Relaxed structures from a DFT study of the Ti adatom on Si-terminated C54 TiSi2(111)

They can include metastable forms and reference structures, such as a clean host or a free molecule. Learned potentials proposed many of the starting structures, and made any amorphous part.

A slab (Si66Ti25), relaxed in r2SCAN with the first 36 atoms held:
91
Lattice="7.1574 9.4709 0 -7.1147 9.4709 0 0 0 24" pbc="T T F"
Si -1.113 3.899 6.5
Si -4.671 8.634 6.5
Si 0.087 8.634 6.5
Si 4.844 8.634 6.5
Si -3.471 13.37 6.5
Si 1.287 13.37 6.5
Si 0.02 6.131 6.779
Si -3.537 10.867 6.779
Si 1.22 10.867 6.779
Si 5.977 10.867 6.779
Si -2.337 15.602 6.779
Si 2.42 15.602 6.779
Si 1.199 3.313 7.708
Si -2.359 8.048 7.708
Si 2.399 8.048 7.708
Si -1.159 12.784 7.708
Si 3.599 12.784 7.708
Si 0.041 17.519 7.708
Ti -2.336 5.523 8.034
Ti 2.421 5.523 8.034
Ti -5.893 10.258 8.034
Ti -1.136 10.258 8.034
Ti 3.621 10.258 8.034
Ti 0.064 14.994 8.034
Ti -1.157 2.704 8.963
Ti -4.715 7.44 8.963
Ti 0.043 7.44 8.963
Ti 4.8 7.44 8.963
Ti -3.515 12.175 8.963
Ti 1.243 12.175 8.963
Si 0.065 4.914 9.289
Si -3.492 9.65 9.289
Si 1.265 9.65 9.289
Si 6.023 9.65 9.289
Si -2.292 14.385 9.289
Si 2.465 14.385 9.289
Si 1.237 2.125 10.187
Si -2.3 6.864 10.188
Si 2.442 6.852 10.205
Si -1.13 11.615 10.197
Si 3.632 11.605 10.185
Si 0.098 16.334 10.19
Si -2.382 4.373 10.472
Si 2.385 4.35 10.5
Si -5.92 9.099 10.481
Si -1.17 9.107 10.472
Si 3.585 9.1 10.476
Si 0.022 13.828 10.484
Si 0.003 6.248 11.431
Si 1.178 11.004 11.43
Si 5.937 10.983 11.419
Si -2.347 15.726 11.45
Si 2.411 15.734 11.419
Si -3.568 10.987 11.469
Ti 0.008 3.716 11.736
Ti 1.234 8.467 11.744
Ti -3.5 8.45 11.758
Ti 6.01 8.455 11.763
Ti -2.338 13.187 11.827
Ti 2.431 13.198 11.76
Ti -2.373 5.673 12.694
Ti 2.401 5.666 12.731
Ti -5.977 10.406 12.706
Ti -1.172 10.403 12.681
Ti 3.542 10.425 12.67
Ti 0.073 15.168 12.656
Si -2.33 3.133 12.864
Si 2.353 3.156 12.907
Si -5.831 7.886 12.906
Si -1.093 7.87 12.884
Si 3.63 7.903 12.903
Si 0.081 12.638 12.956
Si -3.499 9.738 13.943
Si 1.229 9.76 13.928
Si 5.881 9.768 13.908
Si 0.136 4.975 13.979
Si 2.42 14.499 13.956
Si -1.962 14.562 14.003
Si -0.146 2.613 14.269
Si -3.579 7.365 14.317
Si 1.157 7.4 14.299
Si 2.355 12.104 14.303
Si -1.107 16.871 14.324
Si -2.27 11.921 14.392
Si -1.164 6.689 15.013
Si 3.558 6.727 15.037
Si -4.934 11.357 15.012
Si 4.717 11.462 15.049
Si 0.069 11.415 15.116
Ti -3.871 13.652 15.105
Si 1.244 16.218 15.074

A slab (Si66Ti25), relaxed in r2SCAN with the first 36 atoms held:
91
Lattice="7.1574 9.4709 0 -7.1147 9.4709 0 0 0 24" pbc="T T F"
Si -1.113 3.899 6.5
Si -4.671 8.634 6.5
Si 0.087 8.634 6.5
Si 4.844 8.634 6.5
Si -3.471 13.37 6.5
Si 1.287 13.37 6.5
Si 0.02 6.131 6.779
Si -3.537 10.867 6.779
Si 1.22 10.867 6.779
Si 5.977 10.867 6.779
Si -2.337 15.602 6.779
Si 2.42 15.602 6.779
Si 1.199 3.313 7.708
Si -2.359 8.048 7.708
Si 2.399 8.048 7.708
Si -1.159 12.784 7.708
Si 3.599 12.784 7.708
Si 0.041 17.519 7.708
Ti -2.336 5.523 8.034
Ti 2.421 5.523 8.034
Ti -5.893 10.258 8.034
Ti -1.136 10.258 8.034
Ti 3.621 10.258 8.034
Ti 0.064 14.994 8.034
Ti -1.157 2.704 8.963
Ti -4.715 7.44 8.963
Ti 0.043 7.44 8.963
Ti 4.8 7.44 8.963
Ti -3.515 12.175 8.963
Ti 1.243 12.175 8.963
Si 0.065 4.914 9.289
Si -3.492 9.65 9.289
Si 1.265 9.65 9.289
Si 6.023 9.65 9.289
Si -2.292 14.385 9.289
Si 2.465 14.385 9.289
Si 1.245 2.144 10.191
Si -2.317 6.873 10.191
Si 2.446 6.864 10.184
Si -1.118 11.607 10.194
Si 3.649 11.605 10.193
Si 0.091 16.331 10.197
Si -2.369 4.364 10.489
Si 2.392 4.372 10.483
Si -5.931 9.115 10.476
Si -1.162 9.105 10.482
Si 3.587 9.098 10.465
Si 0.035 13.839 10.495
Si -0.004 6.241 11.423
Si -3.57 10.998 11.415
Si 5.939 10.994 11.444
Si -2.36 15.702 11.429
Si 2.401 15.745 11.434
Si 1.252 10.969 11.478
Ti 5.97 8.454 11.735
Ti 0.031 3.715 11.795
Ti 1.246 8.435 11.756
Ti -3.512 8.461 11.785
Ti -2.297 13.181 11.79
Ti 2.445 13.211 11.764
Ti -2.377 5.68 12.697
Ti 2.355 5.666 12.705
Ti -5.939 10.442 12.693
Ti -1.202 10.406 12.701
Ti 3.596 10.362 12.677
Ti 0 15.158 12.73
Si -5.908 7.923 12.836
Si 3.635 7.839 12.861
Si -1.093 7.862 12.886
Si -4.652 12.619 12.892
Si 0.139 12.607 12.905
Si 4.766 12.589 12.935
Si 1.328 9.806 13.934
Si 6.049 9.766 13.904
Si 2.436 14.697 13.879
Si 0.004 5.027 13.976
Si -3.585 9.778 13.951
Si -2.27 14.457 14.018
Si -0.084 2.607 14.345
Si 1.149 7.4 14.311
Si -1.275 16.893 14.271
Si -3.527 7.382 14.353
Si -2.421 12.067 14.353
Ti 2.378 12.212 14.522
Si 3.558 6.71 15.031
Si -0.086 11.344 15.008
Si -1.182 6.751 15.068
Si 4.79 11.375 15.051
Si -4.794 11.477 15.055
Si 1.075 16.405 15.055
Si 0.582 14.051 15.275

A slab (Si66Ti25), relaxed in r2SCAN with the first 36 atoms held:
91
Lattice="7.1574 9.4709 0 -7.1147 9.4709 0 0 0 24" pbc="T T F"
Si -1.113 3.899 6.5
Si -4.671 8.634 6.5
Si 0.087 8.634 6.5
Si 4.844 8.634 6.5
Si -3.471 13.37 6.5
Si 1.287 13.37 6.5
Si 0.02 6.131 6.779
Si -3.537 10.867 6.779
Si 1.22 10.867 6.779
Si 5.977 10.867 6.779
Si -2.337 15.602 6.779
Si 2.42 15.602 6.779
Si 1.199 3.313 7.708
Si -2.359 8.048 7.708
Si 2.399 8.048 7.708
Si -1.159 12.784 7.708
Si 3.599 12.784 7.708
Si 0.041 17.519 7.708
Ti -2.336 5.523 8.034
Ti 2.421 5.523 8.034
Ti -5.893 10.258 8.034
Ti -1.136 10.258 8.034
Ti 3.621 10.258 8.034
Ti 0.064 14.994 8.034
Ti -1.157 2.704 8.963
Ti -4.715 7.44 8.963
Ti 0.043 7.44 8.963
Ti 4.8 7.44 8.963
Ti -3.515 12.175 8.963
Ti 1.243 12.175 8.963
Si 0.065 4.914 9.289
Si -3.492 9.65 9.289
Si 1.265 9.65 9.289
Si 6.023 9.65 9.289
Si -2.292 14.385 9.289
Si 2.465 14.385 9.289
Si 1.244 2.135 10.184
Si -2.318 6.859 10.194
Si 2.448 6.861 10.208
Si -1.111 11.599 10.19
Si 3.636 11.601 10.197
Si 0.092 16.352 10.184
Si -2.367 4.351 10.498
Si 2.387 4.359 10.489
Si -5.919 9.107 10.475
Si -1.175 9.1 10.484
Si 3.582 9.095 10.477
Si 0.028 13.851 10.475
Si -3.563 10.975 11.426
Si 1.186 11.018 11.42
Si 5.944 10.979 11.431
Si -2.353 15.712 11.428
Si 2.392 15.741 11.422
Si 0.044 6.223 11.492
Ti -2.336 13.187 11.735
Ti 0.034 3.69 11.782
Ti -3.49 8.446 11.777
Ti 1.216 8.482 11.754
Ti 5.981 8.453 11.777
Ti 2.435 13.211 11.77
Ti 2.417 5.643 12.729
Ti -2.407 5.657 12.711
Ti -5.935 10.415 12.676
Ti -1.21 10.43 12.705
Ti 3.574 10.415 12.675
Ti 0.025 15.183 12.679
Si -2.344 3.128 12.92
Si -1.062 7.837 12.902
Si -5.856 7.906 12.897
Si 3.564 7.896 12.904
Si -4.67 12.584 12.897
Si 0.063 12.656 12.87
Si 1.157 9.953 13.848
Si 0.083 5.085 13.934
Si 6.089 9.805 13.937
Si -2.176 14.457 13.937
Si 2.376 14.554 13.941
Si -3.566 9.738 13.96
Si 0.089 2.658 14.335
Si -3.607 7.334 14.346
Si -2.456 12.117 14.283
Si 2.331 12.172 14.299
Si -1.212 16.834 14.295
Ti 1.18 7.471 14.513
Si 3.612 6.643 15.03
Si -1.27 6.697 15.023
Si 3.119 9.22 15.03
Si -0.051 11.61 15.039
Si 4.582 11.232 15.144
Si -4.722 11.445 15.103
Si 1.16 16.245 15.052

A slab (Si66Ti25), relaxed in r2SCAN with the first 36 atoms held:
91
Lattice="7.1574 9.4709 0 -7.1147 9.4709 0 0 0 24" pbc="T T F"
Si -1.113 3.899 6.5
Si -4.671 8.634 6.5
Si 0.087 8.634 6.5
Si 4.844 8.634 6.5
Si -3.471 13.37 6.5
Si 1.287 13.37 6.5
Si 0.02 6.131 6.779
Si -3.537 10.867 6.779
Si 1.22 10.867 6.779
Si 5.977 10.867 6.779
Si -2.337 15.602 6.779
Si 2.42 15.602 6.779
Si 1.199 3.313 7.708
Si -2.359 8.048 7.708
Si 2.399 8.048 7.708
Si -1.159 12.784 7.708
Si 3.599 12.784 7.708
Si 0.041 17.519 7.708
Ti -2.336 5.523 8.034
Ti 2.421 5.523 8.034
Ti -5.893 10.258 8.034
Ti -1.136 10.258 8.034
Ti 3.621 10.258 8.034
Ti 0.064 14.994 8.034
Ti -1.157 2.704 8.963
Ti -4.715 7.44 8.963
Ti 0.043 7.44 8.963
Ti 4.8 7.44 8.963
Ti -3.515 12.175 8.963
Ti 1.243 12.175 8.963
Si 0.065 4.914 9.289
Si -3.492 9.65 9.289
Si 1.265 9.65 9.289
Si 6.023 9.65 9.289
Si -2.292 14.385 9.289
Si 2.465 14.385 9.289
Si 1.246 2.145 10.19
Si -2.321 6.869 10.187
Si 2.444 6.858 10.194
Si -1.107 11.602 10.192
Si 3.641 11.603 10.198
Si 0.087 16.336 10.183
Si -2.377 4.369 10.487
Si 2.399 4.373 10.499
Si -5.93 9.11 10.471
Si -1.171 9.106 10.475
Si 3.583 9.09 10.463
Si 0.042 13.835 10.487
Si 0 6.235 11.427
Si -3.571 10.999 11.416
Si 5.959 10.98 11.438
Si -2.352 15.704 11.432
Si 2.4 15.73 11.448
Si 1.219 10.986 11.467
Ti 1.231 8.449 11.748
Ti 5.975 8.443 11.747
Ti 0.026 3.708 11.804
Ti -3.518 8.464 11.76
Ti -2.29 13.175 11.786
Ti 2.432 13.212 11.755
Ti -2.403 5.669 12.723
Ti 2.373 5.69 12.739
Ti -5.927 10.427 12.676
Ti -1.223 10.414 12.697
Ti 3.599 10.362 12.673
Ti 0.013 15.158 12.68
Si -5.882 7.907 12.865
Si -1.125 7.86 12.861
Si 3.636 7.89 12.913
Si -4.646 12.617 12.901
Si 4.743 12.587 12.88
Si 0.184 12.599 12.95
Si 6.097 9.703 13.945
Si 1.223 9.822 13.908
Si -0.006 5.037 13.967
Si -3.573 9.748 13.957
Si -2.321 14.478 13.978
Si 2.345 14.53 14.001
Si 0.046 2.602 14.335
Si -3.623 7.363 14.313
Si 1.083 7.396 14.264
Si -2.412 12.081 14.334
Si -1.202 16.783 14.282
Ti 2.447 12.066 14.694
Si -0.085 11.439 15.035
Si 4.909 11.466 15.035
Si 1.146 16.283 15.026
Si -1.214 6.762 15.059
Si 3.576 6.776 15.105
Si -4.749 11.453 15.069
Si 3.376 9.54 15.166

A slab (Si66Ti25), relaxed in r2SCAN with the first 36 atoms held:
91
Lattice="7.1574 9.4709 0 -7.1147 9.4709 0 0 0 24" pbc="T T F"
Si -1.113 3.899 6.5
Si -4.671 8.634 6.5
Si 0.087 8.634 6.5
Si 4.844 8.634 6.5
Si -3.471 13.37 6.5
Si 1.287 13.37 6.5
Si 0.02 6.131 6.779
Si -3.537 10.867 6.779
Si 1.22 10.867 6.779
Si 5.977 10.867 6.779
Si -2.337 15.602 6.779
Si 2.42 15.602 6.779
Si 1.199 3.313 7.708
Si -2.359 8.048 7.708
Si 2.399 8.048 7.708
Si -1.159 12.784 7.708
Si 3.599 12.784 7.708
Si 0.041 17.519 7.708
Ti -2.336 5.523 8.034
Ti 2.421 5.523 8.034
Ti -5.893 10.258 8.034
Ti -1.136 10.258 8.034
Ti 3.621 10.258 8.034
Ti 0.064 14.994 8.034
Ti -1.157 2.704 8.963
Ti -4.715 7.44 8.963
Ti 0.043 7.44 8.963
Ti 4.8 7.44 8.963
Ti -3.515 12.175 8.963
Ti 1.243 12.175 8.963
Si 0.065 4.914 9.289
Si -3.492 9.65 9.289
Si 1.265 9.65 9.289
Si 6.023 9.65 9.289
Si -2.292 14.385 9.289
Si 2.465 14.385 9.289
Si 1.236 2.166 10.183
Si -2.301 6.866 10.206
Si 2.431 6.884 10.207
Si -1.087 11.593 10.184
Si 3.631 11.598 10.177
Si 0.09 16.368 10.178
Si -2.382 4.386 10.449
Si 2.389 4.386 10.463
Si -5.923 9.148 10.489
Si -1.156 9.085 10.521
Si 3.581 9.107 10.487
Si 0.021 13.853 10.459
Si -3.462 10.921 11.378
Si 1.191 10.984 11.422
Si -2.323 15.695 11.399
Si 2.35 15.734 11.405
Si -0.004 6.244 11.459
Si 6.025 10.974 11.459
Ti -2.285 13.183 11.731
Ti 2.401 13.197 11.719
Ti 0.034 3.738 11.813
Ti -3.525 8.432 11.767
Ti 5.974 8.47 11.758
Ti 1.246 8.447 11.853
Ti 2.448 5.622 12.724
Ti -2.493 5.67 12.698
Ti -1.166 10.421 12.726
Ti 3.551 10.394 12.711
Ti -5.929 10.48 12.728
Si -4.513 12.555 12.7
Si 4.716 12.576 12.666
Ti 0.014 15.182 12.657
Si -5.908 7.931 12.841
Si 3.745 7.803 12.873
Si 0.092 12.652 12.894
Si -1.235 7.902 13.034
Si -3.484 9.739 13.936
Si -2.179 14.479 13.936
Si 2.324 14.487 13.905
Si 1.159 9.931 13.958
Si 6.136 9.88 13.966
Ti 0.167 6.056 14.06
Si 1.015 3.658 14.285
Si -3.806 7.38 14.312
Si -2.386 12.123 14.31
Si 2.368 12.109 14.319
Si -1.134 16.944 14.261
Si -1.356 4.073 14.499
Si 1.939 7.768 14.525
Si 4.676 11.475 15.023
Si 1.134 16.188 15.031
Si -4.579 11.477 15.095
Si -0.028 11.605 15.099
Si 3.944 6.711 15.233
Si -1.78 6.739 15.256

A slab (Si66Ti25), relaxed in r2SCAN with the first 36 atoms held:
91
Lattice="7.1574 9.4709 0 -7.1147 9.4709 0 0 0 24" pbc="T T F"
Si -1.113 3.899 6.5
Si -4.671 8.634 6.5
Si 0.087 8.634 6.5
Si 4.844 8.634 6.5
Si -3.471 13.37 6.5
Si 1.287 13.37 6.5
Si 0.02 6.131 6.779
Si -3.537 10.867 6.779
Si 1.22 10.867 6.779
Si 5.977 10.867 6.779
Si -2.337 15.602 6.779
Si 2.42 15.602 6.779
Si 1.199 3.313 7.708
Si -2.359 8.048 7.708
Si 2.399 8.048 7.708
Si -1.159 12.784 7.708
Si 3.599 12.784 7.708
Si 0.041 17.519 7.708
Ti -2.336 5.523 8.034
Ti 2.421 5.523 8.034
Ti -5.893 10.258 8.034
Ti -1.136 10.258 8.034
Ti 3.621 10.258 8.034
Ti 0.064 14.994 8.034
Ti -1.157 2.704 8.963
Ti -4.715 7.44 8.963
Ti 0.043 7.44 8.963
Ti 4.8 7.44 8.963
Ti -3.515 12.175 8.963
Ti 1.243 12.175 8.963
Si 0.065 4.914 9.289
Si -3.492 9.65 9.289
Si 1.265 9.65 9.289
Si 6.023 9.65 9.289
Si -2.292 14.385 9.289
Si 2.465 14.385 9.289
Si 1.248 2.14 10.209
Si -2.314 6.881 10.192
Si 2.456 6.865 10.191
Si -1.114 11.602 10.187
Si 3.641 11.597 10.19
Si 0.077 16.355 10.195
Si -2.37 4.389 10.446
Si 2.38 4.339 10.473
Si -5.912 9.091 10.477
Si -1.164 9.104 10.482
Si 3.598 9.1 10.502
Si 0.022 13.851 10.47
Si -1.124 1.501 11.431
Si 4.745 6.288 11.423
Si -3.558 10.994 11.438
Si 1.189 10.987 11.42
Si 2.358 15.741 11.407
Si 0.015 6.224 11.474
Ti -2.32 13.195 11.747
Ti 2.419 13.201 11.741
Ti 0.04 3.729 11.845
Ti -3.512 8.457 11.794
Ti 1.233 8.457 11.756
Ti 6.012 8.472 11.852
Ti 2.445 5.707 12.62
Ti -2.47 5.672 12.669
Ti -5.88 10.357 12.658
Ti -1.178 10.397 12.688
Ti 3.562 10.425 12.719
Si 4.766 12.594 12.696
Ti 0.012 15.159 12.684
Si -5.847 7.849 12.928
Si -1.139 7.838 12.889
Si 0.079 12.613 12.875
Si 2.42 3.221 12.976
Si 3.625 7.897 12.983
Si -2.276 14.491 13.9
Si 1.204 9.69 13.998
Si -3.482 9.756 14.015
Si 5.979 9.828 14.046
Si 2.377 14.473 13.957
Si 0.268 2.499 14.211
Si 1.073 7.305 14.173
Si -2.322 12.106 14.274
Si 2.272 12.091 14.299
Si -3.625 7.362 14.373
Si -1.199 16.82 14.41
Si -1.326 4.231 14.531
Ti 1.189 4.838 14.903
Si -1.196 6.595 15.015
Si 3.474 6.534 15.073
Si -0.005 11.438 15.051
Si 4.606 11.524 15.053
Si 1.18 16.167 15.071
Si -4.628 11.55 15.157

A slab (Si66Ti25), relaxed in r2SCAN with the first 36 atoms held:
91
Lattice="7.1574 9.4709 0 -7.1147 9.4709 0 0 0 24" pbc="T T F"
Si -1.113 3.899 6.5
Si -4.671 8.634 6.5
Si 0.087 8.634 6.5
Si 4.844 8.634 6.5
Si -3.471 13.37 6.5
Si 1.287 13.37 6.5
Si 0.02 6.131 6.779
Si -3.537 10.867 6.779
Si 1.22 10.867 6.779
Si 5.977 10.867 6.779
Si -2.337 15.602 6.779
Si 2.42 15.602 6.779
Si 1.199 3.313 7.708
Si -2.359 8.048 7.708
Si 2.399 8.048 7.708
Si -1.159 12.784 7.708
Si 3.599 12.784 7.708
Si 0.041 17.519 7.708
Ti -2.336 5.523 8.034
Ti 2.421 5.523 8.034
Ti -5.893 10.258 8.034
Ti -1.136 10.258 8.034
Ti 3.621 10.258 8.034
Ti 0.064 14.994 8.034
Ti -1.157 2.704 8.963
Ti -4.715 7.44 8.963
Ti 0.043 7.44 8.963
Ti 4.8 7.44 8.963
Ti -3.515 12.175 8.963
Ti 1.243 12.175 8.963
Si 0.065 4.914 9.289
Si -3.492 9.65 9.289
Si 1.265 9.65 9.289
Si 6.023 9.65 9.289
Si -2.292 14.385 9.289
Si 2.465 14.385 9.289
Si 1.227 2.144 10.197
Si -2.315 6.852 10.205
Si 2.455 6.863 10.19
Si -1.125 11.606 10.185
Si 3.637 11.596 10.187
Si 0.099 16.335 10.188
Si -2.373 4.35 10.5
Si 2.379 4.357 10.484
Si -5.927 9.107 10.472
Si -1.172 9.1 10.476
Si 3.594 9.099 10.481
Si 0.018 13.844 10.472
Si 0.011 6.255 11.449
Si -3.58 11.004 11.43
Si 1.179 10.983 11.419
Si -2.346 15.734 11.419
Si 2.403 15.719 11.431
Si 5.947 10.987 11.469
Ti -3.523 8.467 11.744
Ti 2.408 13.187 11.735
Ti 0.019 3.716 11.827
Ti 1.253 8.455 11.763
Ti 6.015 8.45 11.758
Ti -2.327 13.198 11.76
Ti -2.356 5.665 12.73
Ti 2.43 5.697 12.656
Ti -5.929 10.403 12.681
Ti -1.216 10.425 12.67
Ti 3.537 10.406 12.705
Ti 0.027 15.144 12.694
Si -5.851 7.87 12.885
Si -1.127 7.903 12.903
Si 3.684 7.886 12.906
Si 0.07 12.605 12.865
Si 4.753 12.627 12.907
Si -4.676 12.638 12.956
Si 6.016 9.738 13.944
Si -3.529 9.76 13.927
Si 1.124 9.768 13.908
Si 0.395 5.092 14.001
Si 2.535 14.447 13.978
Si -2.337 14.498 13.956
Si -3.6 7.4 14.299
Si 1.251 7.4 14.324
Si -2.402 12.104 14.303
Si 2.254 12.084 14.269
Si -1.179 16.836 14.317
Si 0.088 2.45 14.391
Si -1.2 6.727 15.037
Si 4.58 11.357 15.012
Si -0.04 11.463 15.049
Si 1.235 16.16 15.014
Ti -1.513 4.181 15.105
Si 3.602 6.746 15.075
Si -4.688 11.415 15.116

A slab (Si66Ti25), relaxed in r2SCAN with the first 36 atoms held:
91
Lattice="7.1574 9.4709 0 -7.1147 9.4709 0 0 0 24" pbc="T T F"
Si -1.113 3.899 6.5
Si -4.671 8.634 6.5
Si 0.087 8.634 6.5
Si 4.844 8.634 6.5
Si -3.471 13.37 6.5
Si 1.287 13.37 6.5
Si 0.02 6.131 6.779
Si -3.537 10.867 6.779
Si 1.22 10.867 6.779
Si 5.977 10.867 6.779
Si -2.337 15.602 6.779
Si 2.42 15.602 6.779
Si 1.199 3.313 7.708
Si -2.359 8.048 7.708
Si 2.399 8.048 7.708
Si -1.159 12.784 7.708
Si 3.599 12.784 7.708
Si 0.041 17.519 7.708
Ti -2.336 5.523 8.034
Ti 2.421 5.523 8.034
Ti -5.893 10.258 8.034
Ti -1.136 10.258 8.034
Ti 3.621 10.258 8.034
Ti 0.064 14.994 8.034
Ti -1.157 2.704 8.963
Ti -4.715 7.44 8.963
Ti 0.043 7.44 8.963
Ti 4.8 7.44 8.963
Ti -3.515 12.175 8.963
Ti 1.243 12.175 8.963
Si 0.065 4.914 9.289
Si -3.492 9.65 9.289
Si 1.265 9.65 9.289
Si 6.023 9.65 9.289
Si -2.292 14.385 9.289
Si 2.465 14.385 9.289
Si 1.26 2.153 10.179
Si -2.305 6.872 10.197
Si 2.438 6.901 10.2
Si -1.112 11.605 10.206
Si 3.631 11.629 10.184
Si 0.108 16.343 10.194
Si -2.4 4.417 10.433
Si 2.389 4.4 10.49
Si -5.917 9.106 10.464
Si -1.156 9.121 10.479
Si 3.599 9.102 10.452
Si 0.031 13.827 10.486
Si 6.067 10.915 11.382
Si -3.585 10.97 11.419
Si -2.307 15.69 11.363
Si 0.095 6.252 11.49
Si 1.194 10.983 11.458
Si 2.41 15.689 11.468
Ti -3.533 8.449 11.738
Ti 0.03 3.72 11.77
Ti 6.029 8.461 11.822
Ti -2.353 13.185 11.763
Ti 2.413 13.186 11.806
Ti 1.263 8.512 11.883
Si -2.286 3.111 12.522
Ti 3.601 10.387 12.626
Ti -0.019 15.183 12.643
Ti -2.37 5.634 12.748
Ti 2.411 5.659 12.739
Si -1.197 7.838 12.747
Ti -5.949 10.381 12.672
Ti -1.265 10.417 12.724
Si 3.744 7.818 12.773
Si -5.86 7.854 12.884
Si -4.716 12.586 12.863
Si -0.088 12.671 12.867
Si 0.148 5.078 14.008
Si -3.638 9.653 13.966
Si 5.878 9.938 14.032
Si -2.209 14.457 13.969
Ti 1.445 11.083 14.112
Si 0.115 2.642 14.321
Si 1.393 13.8 14.345
Si -3.63 7.326 14.371
Si -2.587 12.112 14.352
Si 3.522 12.804 14.39
Si -1.159 16.874 14.377
Si 2.395 8.726 14.476
Si -0.061 8.857 14.551
Si 3.674 6.756 15.032
Si 1.187 16.106 15.013
Si -1.242 6.755 15.065
Si -4.773 11.392 15.064
Si 3.904 10.569 15.305
Si -0.678 11.111 15.341

A slab (Si66Ti25), relaxed in r2SCAN with the first 36 atoms held:
91
Lattice="7.1574 9.4709 0 -7.1147 9.4709 0 0 0 24" pbc="T T F"
Si -1.113 3.899 6.5
Si -4.671 8.634 6.5
Si 0.087 8.634 6.5
Si 4.844 8.634 6.5
Si -3.471 13.37 6.5
Si 1.287 13.37 6.5
Si 0.02 6.131 6.779
Si -3.537 10.867 6.779
Si 1.22 10.867 6.779
Si 5.977 10.867 6.779
Si -2.337 15.602 6.779
Si 2.42 15.602 6.779
Si 1.199 3.313 7.708
Si -2.359 8.048 7.708
Si 2.399 8.048 7.708
Si -1.159 12.784 7.708
Si 3.599 12.784 7.708
Si 0.041 17.519 7.708
Ti -2.336 5.523 8.034
Ti 2.421 5.523 8.034
Ti -5.893 10.258 8.034
Ti -1.136 10.258 8.034
Ti 3.621 10.258 8.034
Ti 0.064 14.994 8.034
Ti -1.157 2.704 8.963
Ti -4.715 7.44 8.963
Ti 0.043 7.44 8.963
Ti 4.8 7.44 8.963
Ti -3.515 12.175 8.963
Ti 1.243 12.175 8.963
Si 0.065 4.914 9.289
Si -3.492 9.65 9.289
Si 1.265 9.65 9.289
Si 6.023 9.65 9.289
Si -2.292 14.385 9.289
Si 2.465 14.385 9.289
Si 1.257 2.125 10.176
Si -2.293 6.861 10.201
Si 2.442 6.859 10.193
Si -1.117 11.603 10.193
Si 3.646 11.607 10.201
Si 0.079 16.35 10.191
Si -2.375 4.371 10.473
Si 2.397 4.352 10.482
Si -5.923 9.094 10.461
Si -1.168 9.106 10.479
Si 3.587 9.1 10.497
Si 0.027 13.851 10.482
Si 4.746 6.284 11.433
Si -3.58 11.005 11.438
Si 1.188 10.98 11.427
Si 5.98 10.986 11.419
Si 2.362 15.721 11.423
Si 0.013 6.217 11.488
Ti 0.058 3.695 11.755
Ti 1.242 8.446 11.773
Ti -3.517 8.451 11.763
Ti 6.011 8.485 11.795
Ti -2.331 13.204 11.76
Ti 2.441 13.193 11.81
Ti -5.916 10.379 12.636
Ti -2.498 5.699 12.678
Ti 2.443 5.706 12.652
Ti -1.206 10.395 12.699
Ti 3.575 10.45 12.705
Ti -0.007 15.158 12.702
Si -2.259 3.206 12.911
Si -1.128 7.85 12.912
Si -5.878 7.87 12.872
Si 3.662 7.91 12.946
Si 0.051 12.603 12.874
Si 2.373 3.199 12.972
Si -3.57 9.793 13.914
Ti -0.061 5.144 14.033
Si 1.122 9.678 13.977
Si 6.02 9.888 13.993
Si -2.309 14.5 13.964
Si 0.173 2.601 14.242
Si 2.549 14.403 14.168
Si 2.183 12.013 14.258
Si -2.44 12.108 14.3
Si -1.183 16.907 14.325
Si 1.434 7.359 14.399
Si -3.691 7.476 14.371
Si 1.221 16.203 15.02
Si -2.371 4.478 15.139
Si -1.513 6.86 15.123
Si -4.725 11.431 15.118
Si -0.06 11.431 15.053
Si 4.513 11.421 15.066
Si 3.705 6.743 15.151

A slab (Si66Ti25), relaxed in r2SCAN with the first 36 atoms held:
91
Lattice="7.1574 9.4709 0 -7.1147 9.4709 0 0 0 24" pbc="T T F"
Si -1.113 3.899 6.5
Si -4.671 8.634 6.5
Si 0.087 8.634 6.5
Si 4.844 8.634 6.5
Si -3.471 13.37 6.5
Si 1.287 13.37 6.5
Si 0.02 6.131 6.779
Si -3.537 10.867 6.779
Si 1.22 10.867 6.779
Si 5.977 10.867 6.779
Si -2.337 15.602 6.779
Si 2.42 15.602 6.779
Si 1.199 3.313 7.708
Si -2.359 8.048 7.708
Si 2.399 8.048 7.708
Si -1.159 12.784 7.708
Si 3.599 12.784 7.708
Si 0.041 17.519 7.708
Ti -2.336 5.523 8.034
Ti 2.421 5.523 8.034
Ti -5.893 10.258 8.034
Ti -1.136 10.258 8.034
Ti 3.621 10.258 8.034
Ti 0.064 14.994 8.034
Ti -1.157 2.704 8.963
Ti -4.715 7.44 8.963
Ti 0.043 7.44 8.963
Ti 4.8 7.44 8.963
Ti -3.515 12.175 8.963
Ti 1.243 12.175 8.963
Si 0.065 4.914 9.289
Si -3.492 9.65 9.289
Si 1.265 9.65 9.289
Si 6.023 9.65 9.289
Si -2.292 14.385 9.289
Si 2.465 14.385 9.289
Si 1.259 2.129 10.178
Si -2.307 6.863 10.191
Si 2.445 6.89 10.191
Si -1.112 11.601 10.188
Si 3.614 11.646 10.221
Si 0.103 16.333 10.195
Si -2.36 4.369 10.48
Si 2.39 4.389 10.471
Si -5.915 9.089 10.47
Si -1.166 9.101 10.469
Si 3.591 9.146 10.518
Si 0.036 13.816 10.507
Si 0.004 6.249 11.418
Si 4.719 6.249 11.434
Si 6.023 10.927 11.384
Si -3.57 10.989 11.397
Si 2.441 15.73 11.421
Si 1.217 11.025 11.5
Ti -3.506 8.461 11.743
Ti 1.216 8.474 11.747
Ti 0.059 3.711 11.753
Ti 6.006 8.422 11.779
Ti -2.315 13.193 11.784
Ti 2.447 13.258 11.952
Ti -2.359 5.643 12.688
Ti 2.37 5.686 12.697
Ti -5.928 10.396 12.654
Ti -1.255 10.374 12.681
Ti -0.084 15.144 12.702
Si -2.178 3.094 12.776
Si 3.622 7.897 12.839
Ti 3.596 10.45 12.798
Si -5.871 7.87 12.86
Si -1.101 7.85 12.886
Si -4.673 12.602 12.866
Si 0.02 12.577 12.937
Si 0.066 5.04 13.92
Si -3.681 9.723 13.923
Si 6.128 9.763 13.938
Si 1.251 9.839 13.959
Si 2.18 15.273 14.034
Si -2.329 14.401 14.098
Si 0.008 2.61 14.305
Si 1.145 7.422 14.275
Si -2.547 12.023 14.279
Si -3.317 7.442 14.352
Si -1.314 16.947 14.374
Si 3.653 13.346 14.482
Si 3.496 6.749 14.991
Si -0.314 11.257 15.008
Ti 1.298 13.184 15.045
Si -1.098 6.713 15.111
Si -4.81 11.447 15.05
Si 4.978 11.414 15.137
Si -0.264 15.1 15.335
